Relaxed structures: amorphous SiO2/HfO2 with an oxide layer of 50% Nd and 50% Ra

Each slab has the added oxide between SiO2 below and HfO2 above. Learned potentials melted, quenched and relaxed it. DFT then relaxed only its middle, for up to 12 steps.

A slab (Hf24Nd4O106Ra4Si24), relaxed in r2SCAN:
162
Lattice="10.5 0 0 0 10.5 0 0 0 30" pbc="T T F"
O 7.371 4.934 5.422
O 4.651 5.591 5.394
O 2.756 3.813 5.63
O 6.246 7.569 5.609
O 1.428 1.684 5.67
O 9.384 2.866 5.664
O 9.777 0.232 5.934
Si 6.162 5.963 5.912
O 4.251 1.66 6.096
Si 10.389 1.69 6.238
Si 3.29 5.213 6.213
O 2.093 6.323 6.225
O 6.211 10.37 6.235
Si 2.782 2.344 6.318
O 6.855 2.518 6.274
Si 8.045 3.649 6.251
O 8.3 8.687 6.382
O 0.492 8.458 6.572
Si 6.706 8.83 6.555
Si 5.757 1.38 6.71
Si 9.676 9.382 6.818
Si 1.117 7.121 7.264
O 6.214 5.723 7.517
O 8.59 4.231 7.691
O 3.717 4.89 7.743
O 10.267 6.33 7.75
O 10.495 1.789 7.87
O 2.528 2.356 7.937
O 6.161 8.542 8.052
O 5.701 1.542 8.322
O 9.468 9.701 8.388
Si 9.78 4.975 8.516
Si 5.046 5.304 8.549
O 2.06 7.514 8.535
O 0.676 4.146 8.554
Si 1.121 2.605 8.711
O 5.243 3.897 9.451
O 5.243 6.625 9.57
Si 6.039 8.082 9.584
Si 5.329 2.272 9.685
Si 9.086 9.095 9.828
O 9.224 5.326 9.958
O 7.724 8.064 10.074
Si 1.727 8.154 10.05
O 2.551 9.579 10.131
O 4.106 1.322 10.216
O 1.177 2.208 10.27
O 0.028 8.387 10.303
O 5.225 9.314 10.289
O 8.535 10.421 10.574
O 6.566 1.938 10.7
O 9.106 2.496 10.738
Si 3.938 10.259 10.697
Si 8.004 1.362 11.076
O 2.281 7.184 11.214
Si 0.09 2.536 11.423
Nd 8.737 6.191 11.887
O 0.307 4 12.088
O 4.842 7.386 12.284
O 3.865 10.391 12.316
O 3.438 5.086 12.42
Si 3.396 6.754 12.426
O 0.095 1.364 12.535
O 8.006 1.117 12.704
O 3.098 2.437 12.908
Si 9.463 0.487 13.336
O 7.666 4.978 13.322
O 9.745 9.425 13.299
Si 3.361 0.928 13.508
Si 3.315 3.936 13.553
Si 0.335 4.56 13.642
O 10.428 6.128 13.593
O 2.752 7.26 13.851
O 2.074 0.259 14.202
O 1.827 4.272 14.278
Ra 5.273 8.816 14.418
Nd 7.688 3.018 14.473
O 9.834 3.681 14.531
O 4.567 0.982 14.583
Nd 1.09 8.714 14.629
O 4.38 3.904 14.746
O 9.232 1.068 14.823
O 7.67 8.728 15.824
Ra 8.707 6.179 15.89
Ra 1.06 2.018 16.123
O 7.052 1.259 16.217
Ra 2.672 5.946 16.396
O 3.26 8.759 16.358
O 10.495 10.009 16.384
Hf 8.429 10.373 16.387
Nd 5.016 2.253 16.455
O 6.858 3.965 16.679
O 0.422 7.521 16.701
O 10.452 4.249 17.068
O 3.212 3.377 17.455
Hf 0.32 8.93 18.086
O 4.633 0.519 18.226
Hf 3.498 9.33 18.168
O 8.951 10.274 18.433
O 1.722 10.464 18.461
Hf 6.918 4.216 18.625
O 8.54 5.532 18.605
O 5.158 5.391 18.664
Hf 10.196 4.114 18.901
O 2.064 7.945 18.904
O 1.685 5.003 18.992
O 4.719 8.112 19.034
O 5.482 2.879 19.182
O 8.379 2.877 19.245
Hf 3.605 4.046 19.207
O 0.356 2.279 19.373
O 10.189 7.743 19.702
Hf 8.772 1.022 19.984
Hf 5.018 1.134 20.094
Hf 1.684 1.039 20.189
Hf 1.499 6.563 20.2
Hf 5.364 6.749 20.207
O 3.222 2.433 20.303
Hf 8.561 6.717 20.271
O 7.036 7.861 20.277
O 6.906 0.463 20.56
O 10.436 0.069 20.737
O 6.919 5.263 20.66
O 10.323 5.346 20.704
O 3.438 5.679 20.683
O 3.43 10.401 20.666
O 1.656 1.289 22.333
O 5.15 1.287 22.327
O 8.659 1.29 22.325
O 1.656 6.537 22.329
O 5.154 6.538 22.329
O 8.657 6.541 22.327
O 1.654 4.015 22.523
O 5.151 4.017 22.518
O 8.653 4.019 22.52
O 1.657 9.264 22.521
O 5.152 9.266 22.525
O 8.656 9.27 22.521
Hf 3.403 5.136 22.814
Hf 6.903 5.135 22.812
Hf 10.403 5.135 22.813
Hf 3.404 10.385 22.818
Hf 6.904 10.384 22.812
Hf 10.407 10.386 22.814
Hf 8.653 2.549 23.908
Hf 1.653 2.551 23.915
Hf 5.152 2.55 23.908
Hf 1.654 7.8 23.912
Hf 5.154 7.799 23.913
Hf 8.655 7.802 23.909
O 3.405 1.262 24.287
O 6.905 1.26 24.278
O 10.404 1.261 24.284
O 3.404 3.703 24.34
O 6.901 3.7 24.334
O 10.401 3.702 24.338
O 3.403 6.511 24.285
O 6.905 6.511 24.281
O 10.404 6.512 24.281
O 3.402 8.952 24.345
O 6.904 8.951 24.338
O 10.405 8.954 24.339

A slab (Hf24Nd4O106Ra4Si24), relaxed in r2SCAN:
162
Lattice="10.5 0 0 0 10.5 0 0 0 30" pbc="T T F"
O 0.847 8.879 5.299
O 0.932 1.259 5.514
O 0.265 6.257 5.626
O 2.784 7.264 5.641
Si 1.23 7.497 6.069
O 1.045 3.868 6.22
Si 0.783 10.255 6.15
O 8.918 4.305 6.288
O 5.348 8.243 6.251
O 4.71 5.647 6.379
Si 10.377 4.962 6.533
Si 4.135 7.156 6.498
Si 1.398 2.364 6.644
O 9.794 10.191 6.746
O 8.168 1.87 6.87
O 2.973 2.084 6.945
O 4.761 0.127 7.035
O 6.418 3.913 7.066
Si 7.937 3.423 7.243
O 2.071 10.156 7.168
Si 5.804 9.42 7.319
O 7.31 9.97 7.251
Si 8.584 0.428 7.493
Si 3.33 0.616 7.575
Si 5.347 4.935 7.695
O 1.03 7.616 7.699
O 0.608 2.029 8.024
O 10.328 5.417 8.095
O 3.703 7.353 8.057
O 4.253 4.157 8.604
O 5.888 6.121 8.717
O 8.192 3.64 8.816
O 5.713 8.797 8.823
Si 0.256 6.779 8.864
O 9.165 0.664 9.015
Si 4.938 7.411 9.113
O 3.46 0.611 9.182
Si 0.15 1.206 9.336
O 9.773 7.987 9.478
O 0.787 10.301 9.846
Si 4.81 3.806 10.134
O 0.973 6.234 10.205
O 4.898 2.249 10.374
Si 7.774 3.363 10.359
O 0.146 2.286 10.51
O 4.247 7.155 10.539
Si 10.288 9.176 10.518
O 6.381 4.211 10.573
Si 3.902 1.024 10.696
O 7.62 1.785 10.699
O 3.735 4.553 11.056
O 9.016 9.906 11.243
O 4.768 10.354 11.358
O 8.912 3.91 11.458
Si 3.811 6.049 11.643
O 0.699 8.428 11.619
O 2.784 1.617 11.704
Si 8.229 0.72 11.79
Si 0.857 6.811 11.751
Si 10.094 2.797 11.933
O 6.16 8.252 12.226
O 2.374 6.456 12.3
Si 5.75 9.771 12.524
O 7.033 0.261 12.736
O 9.242 1.629 12.694
O 10.202 6.229 12.684
O 4.88 6.012 12.835
O 0.873 3.052 12.886
Nd 7.747 6.149 12.991
Si 2.16 1.927 13.208
O 1.58 0.488 13.668
Hf 4.788 7.68 14.002
O 5.002 9.71 13.959
O 3.033 2.68 14.315
O 2.624 8.499 14.535
O 6.66 7.336 14.645
O 7.782 4.843 14.683
Ra 1.731 5.323 14.914
Si 1.672 9.818 14.851
O 0.186 9.5 15.389
O 4.155 6.587 15.553
O 2.542 0.041 16.083
Ra 8.677 2.85 16.09
Nd 6.139 5.573 16.291
Ra 7.977 9.056 16.353
Nd 3.874 1.937 16.57
O 0.49 3.873 16.576
Nd 3.801 8.653 16.864
O 5.809 3.396 16.984
O 5.263 0.09 17.051
O 6.045 7.619 17.296
Ra 0.591 0.173 17.987
O 2.199 2.306 18.241
O 2.088 8.489 18.437
Hf 0.788 3.815 18.549
O 2.011 5.572 18.535
O 9.738 2.424 18.575
O 7.181 5.381 18.582
O 9.731 8.434 18.576
O 4.719 5.452 18.828
O 9.946 5.48 18.765
O 4.592 1.988 18.866
Hf 5.716 0.216 19.02
O 4.609 8.868 19.02
O 7.142 1.673 19.062
Hf 5.919 3.65 19.098
Hf 0.723 7.077 19.131
Hf 5.939 7.15 19.25
O 7.186 9.335 19.159
O 2.149 0.203 20.21
Hf 3.116 1.995 20.264
Hf 8.721 2.117 20.283
Hf 3.246 5.415 20.286
Hf 8.578 5.38 20.258
Hf 8.722 8.804 20.294
O 2.056 3.726 20.373
Hf 3.125 8.942 20.364
O 7.378 3.724 20.503
O 7.463 7.125 20.524
O 9.495 0.196 20.645
O 2.069 7.159 20.646
O 4.602 3.709 20.747
O 4.67 0.21 20.795
O 9.889 3.748 20.799
O 4.598 7.132 20.816
O 9.957 7.15 20.803
O 3.44 1.946 22.433
O 8.687 1.944 22.43
O 3.435 5.438 22.436
O 8.684 5.438 22.437
O 3.438 8.937 22.437
O 8.687 8.935 22.435
O 0.713 1.941 22.63
O 5.964 1.939 22.625
O 0.71 5.44 22.639
O 5.961 5.438 22.633
O 0.712 8.937 22.633
O 5.962 8.938 22.63
Hf 4.851 0.19 22.919
Hf 10.101 0.189 22.917
Hf 4.847 3.688 22.918
Hf 10.097 3.689 22.922
Hf 4.848 7.187 22.919
Hf 10.098 7.189 22.925
Hf 2.185 1.94 24.017
Hf 7.435 1.94 24.014
Hf 2.184 5.438 24.022
Hf 7.433 5.437 24.02
Hf 2.183 8.937 24.021
Hf 7.433 8.937 24.018
O 1.038 0.19 24.444
O 3.478 0.191 24.389
O 6.287 0.191 24.443
O 8.726 0.192 24.384
O 1.035 3.687 24.449
O 3.476 3.688 24.392
O 6.285 3.688 24.443
O 8.726 3.688 24.394
O 3.475 7.188 24.39
O 6.285 7.189 24.446
O 8.725 7.189 24.395
O 1.035 7.191 24.453
